Relaxed point defects in Ba2FeS4 (Pnma)

Each is one defect in a periodic cell, named by the atoms that it adds and removes. Nearby atoms may have rearranged, and its site needn't be the most stable one. Unless it was free, the lattice is the bulk crystal's, which may come from another functional.

One S vacancy (Ba16Fe8S31, net moment 0.3 μB), relaxed in r2SCAN+rVV10:
55
Lattice="9.2375 -6.4434 0 18.475 0 0 0 0 11.9437" pbc="T T T"
Ba 10.376 -4.833 0.826
Fe 15.95 -4.833 0.896
Fe 25.187 -4.833 0.896
Ba 19.686 -4.833 1.097
S 10.952 -1.666 1.144
S 20.19 -1.556 1.144
S 13.73 -4.833 1.245
S 22.977 -4.833 1.265
S 7.634 -3.129 1.86
S 16.891 -3.136 1.86
S 7.653 -0.086 1.86
S 16.871 -0.093 1.86
Ba 4.743 -1.583 2.003
Ba 13.98 -1.639 2.003
Ba 9.576 -1.625 4.045
Ba 18.813 -1.597 4.045
S 21.624 -3.104 4.407
S 12.386 -0.117 4.407
Ba 15.212 -4.833 4.594
Ba 24.408 -4.833 4.583
S 12.475 -3.1 4.643
S 3.238 -0.121 4.643
S 9.108 -4.833 4.729
S 18.459 -4.833 4.698
S 6.536 -1.62 4.684
S 15.774 -1.602 4.684
Fe 11.255 -4.833 4.756
Fe 20.609 -4.833 5.176
Fe 7.032 -1.613 6.782
Fe 16.27 -1.608 6.782
S 21.125 -4.833 7.281
S 9.192 -1.59 7.267
S 18.429 -1.631 7.267
Ba 3.252 -1.763 7.418
Ba 12.49 -1.459 7.418
S 15.193 -6.335 7.529
S 24.545 -6.266 7.545
S 6.07 -3.399 7.545
S 15.193 -3.33 7.529
Ba 8.925 -4.833 7.899
Ba 18.072 -4.833 7.91
S 10.96 -6.408 9.868
S 10.96 -3.257 9.868
Ba 13.754 -4.833 10.022
Ba 22.997 -4.833 10.028
S 20.112 -6.295 10.117
S 20.112 -3.37 10.117
S 4.796 -1.635 10.746
S 14.034 -1.587 10.746
S 7.584 -4.833 10.775
S 16.759 -4.833 10.765
Ba 8.098 -1.597 10.916
Ba 17.335 -1.624 10.916
Fe 2.576 -1.62 11.03
Fe 11.814 -1.602 11.03
